Relaxed structures: Fm-3m Pt(111) on R-3m Bi4Se3(0001)

9 cells of Pt(111) on 4 of Bi4Se3(0001), with [01-1] along [1-210]; the film is strained by +2.4% and +2.4% in the plane and −2.9% along its normal. The learned potential PET-MAD placed the film on the substrate, for up to three pairs of terminations. DFT then relaxed up to 6 Å on each side of the interface, with the rest of the substrate held and the rest of the film rigid, and the same atoms of each slab alone.

The interface (Bi16Pt54Se12), relaxed in r2SCAN+rVV10:
82
Lattice="8.5496 0 0 -4.2748 7.4042 0 0 0 38.4" pbc="T T F"
Se 0.002 0.004 6.968
Se 4.276 0.004 6.968
Se -2.136 3.707 6.968
Se 2.139 3.707 6.968
Bi 0.003 2.473 8.431
Bi 4.278 2.473 8.431
Bi -2.134 6.175 8.431
Bi 2.14 6.175 8.431
Se 2.14 1.237 10.327
Se 6.415 1.237 10.327
Se 0.002 4.94 10.327
Se 4.277 4.94 10.327
Bi 0 0 12.148
Bi 4.275 0 12.148
Bi -2.137 3.702 12.148
Bi 2.137 3.702 12.148
Se 2.148 6.178 13.647
Se 0 2.481 13.683
Se 4.277 2.463 13.694
Se -2.137 6.16 13.696
Bi 6.508 1.21 16.194
Bi 4.298 4.887 16.164
Bi 1.959 1.072 16.322
Bi 0.312 5.063 16.269
Bi -1.947 3.769 17.763
Bi 4.288 0.149 18.085
Bi 2.297 3.533 18.076
Bi 4.126 7.216 18.181
Pt 2.498 1.307 20.417
Pt 5.351 1.323 20.427
Pt -1.811 3.776 20.417
Pt 3.912 3.784 20.411
Pt -0.369 6.217 20.447
Pt 2.489 6.264 20.433
Pt -0.358 1.362 20.469
Pt 1.028 3.804 20.46
Pt -3.181 6.236 20.455
Pt 1.084 2.133 22.689
Pt 3.919 2.137 22.685
Pt 6.759 2.134 22.681
Pt -0.37 4.592 22.675
Pt 2.499 4.609 22.686
Pt 5.335 4.593 22.677
Pt -1.78 7.074 22.694
Pt 1.069 7.066 22.689
Pt 3.922 7.073 22.694
Pt 1.064 0.492 24.876
Pt 3.913 0.493 24.87
Pt 6.761 0.493 24.87
Pt -0.358 2.954 24.862
Pt 2.491 2.959 24.873
Pt 5.339 2.959 24.867
Pt -1.787 5.425 24.863
Pt 1.058 5.42 24.865
Pt 3.912 5.428 24.872
Pt -0.39 1.33 27.044
Pt 2.46 1.33 27.044
Pt 5.31 1.33 27.044
Pt -1.815 3.798 27.044
Pt 1.035 3.798 27.044
Pt 3.885 3.798 27.044
Pt -3.24 6.266 27.044
Pt -0.39 6.266 27.044
Pt 2.46 6.266 27.044
Pt 1.034 2.154 29.225
Pt 3.884 2.154 29.225
Pt 6.734 2.154 29.225
Pt -0.391 4.622 29.225
Pt 2.459 4.622 29.225
Pt 5.309 4.622 29.225
Pt -1.816 7.091 29.225
Pt 1.034 7.091 29.225
Pt 3.884 7.091 29.225
Pt 1.032 0.513 31.444
Pt 3.881 0.513 31.444
Pt 6.731 0.513 31.444
Pt -0.393 2.981 31.444
Pt 2.457 2.981 31.444
Pt 5.306 2.981 31.444
Pt -1.818 5.449 31.444
Pt 1.032 5.449 31.444
Pt 3.882 5.449 31.444

The strained slab of Fm-3m Pt(111) alone (Pt54), relaxed in r2SCAN+rVV10:
54
Lattice="8.5496 0 0 -4.2748 7.4042 0 0 0 24" pbc="T T F"
Pt -0.326 1.3 6.525
Pt 2.524 1.3 6.525
Pt 5.374 1.3 6.525
Pt -1.751 3.769 6.525
Pt 1.099 3.769 6.525
Pt 3.949 3.769 6.525
Pt -3.176 6.237 6.525
Pt -0.326 6.237 6.525
Pt 2.524 6.237 6.525
Pt 1.107 2.116 8.751
Pt 3.956 2.116 8.751
Pt 6.806 2.116 8.751
Pt -0.318 4.584 8.751
Pt 2.532 4.584 8.751
Pt 5.381 4.584 8.751
Pt -1.743 7.053 8.751
Pt 1.107 7.053 8.751
Pt 3.956 7.053 8.751
Pt 1.1 0.473 10.918
Pt 3.95 0.473 10.918
Pt 6.8 0.473 10.918
Pt -0.324 2.941 10.918
Pt 2.526 2.941 10.918
Pt 5.375 2.941 10.918
Pt -1.749 5.409 10.918
Pt 1.1 5.409 10.918
Pt 3.95 5.409 10.918
Pt -0.348 1.309 13.092
Pt 2.502 1.309 13.092
Pt 5.352 1.309 13.092
Pt -1.773 3.777 13.092
Pt 1.077 3.777 13.092
Pt 3.927 3.777 13.092
Pt -3.198 6.245 13.092
Pt -0.348 6.245 13.092
Pt 2.502 6.245 13.092
Pt 1.076 2.134 15.273
Pt 3.926 2.134 15.273
Pt 6.776 2.134 15.273
Pt -0.349 4.602 15.273
Pt 2.501 4.602 15.273
Pt 5.351 4.602 15.273
Pt -1.774 7.07 15.273
Pt 1.076 7.07 15.273
Pt 3.926 7.07 15.273
Pt 1.074 0.492 17.492
Pt 3.924 0.492 17.492
Pt 6.773 0.492 17.492
Pt -0.351 2.96 17.492
Pt 2.499 2.96 17.492
Pt 5.348 2.96 17.492
Pt -1.776 5.428 17.492
Pt 1.074 5.428 17.492
Pt 3.924 5.428 17.492

The interface (Bi16Pt54Se12), relaxed in r2SCAN+rVV10:
82
Lattice="8.5496 0 0 -4.2748 7.4042 0 0 0 38.4" pbc="T T F"
Bi 2.138 1.234 7.059
Bi 6.413 1.234 7.059
Bi 0.001 4.936 7.059
Bi 4.275 4.936 7.059
Bi 0.002 0 8.807
Bi 4.276 0 8.807
Bi -2.136 3.702 8.807
Bi 2.139 3.702 8.807
Se 0.001 2.469 11.402
Se 4.276 2.469 11.402
Se -2.136 6.172 11.402
Se 2.139 6.172 11.402
Bi 2.137 1.234 12.904
Bi 6.412 1.234 12.904
Bi 0 4.936 12.904
Bi 4.275 4.936 12.904
Se -4.246 7.388 14.701
Se -2.127 3.724 14.778
Se 2.138 3.702 14.824
Se -0.012 7.385 14.78
Bi 0.01 2.459 16.439
Bi 2.147 6.16 16.434
Bi -2.134 6.165 16.494
Bi 4.549 2.308 17.789
Se 0.036 4.913 17.884
Se 2.028 1.183 18.202
Se 4.263 5.053 18.203
Se 7.116 0.822 18.564
Pt 1.45 2.483 20.35
Pt 0.002 4.929 20.269
Pt 5.701 4.933 20.315
Pt -1.427 7.395 20.315
Pt 4.298 2.448 20.425
Pt -1.428 2.564 20.355
Pt 2.844 4.897 20.35
Pt 1.335 7.349 20.356
Pt -4.236 7.375 20.417
Pt -1.456 4.125 22.538
Pt 1.398 4.12 22.546
Pt -0.033 6.59 22.539
Pt 2.834 1.646 22.625
Pt 5.7 1.637 22.632
Pt -0.019 1.655 22.613
Pt 4.259 4.114 22.626
Pt -2.883 6.592 22.604
Pt 2.824 6.58 22.614
Pt -1.44 5.758 24.748
Pt 1.401 0.824 24.801
Pt 4.25 0.806 24.79
Pt 7.114 0.82 24.804
Pt -0.027 3.313 24.755
Pt 2.817 3.3 24.787
Pt 5.694 3.306 24.79
Pt 1.384 5.756 24.755
Pt 4.253 5.765 24.801
Pt 1.432 2.455 26.962
Pt 4.282 2.455 26.962
Pt 7.131 2.455 26.962
Pt 0.007 4.923 26.962
Pt 2.857 4.923 26.962
Pt 5.707 4.923 26.962
Pt -1.418 7.391 26.962
Pt 1.432 7.391 26.962
Pt 4.282 7.391 26.962
Pt 0.008 1.634 29.143
Pt 2.858 1.634 29.143
Pt 5.708 1.634 29.143
Pt -1.417 4.102 29.143
Pt 1.433 4.102 29.143
Pt 4.283 4.102 29.143
Pt -2.842 6.57 29.143
Pt 0.008 6.57 29.143
Pt 2.858 6.57 29.143
Pt 1.435 0.815 31.362
Pt 4.285 0.815 31.362
Pt 7.135 0.815 31.362
Pt 0.01 3.283 31.362
Pt 2.86 3.283 31.362
Pt 5.71 3.283 31.362
Pt -1.415 5.751 31.362
Pt 1.435 5.751 31.362
Pt 4.285 5.751 31.362
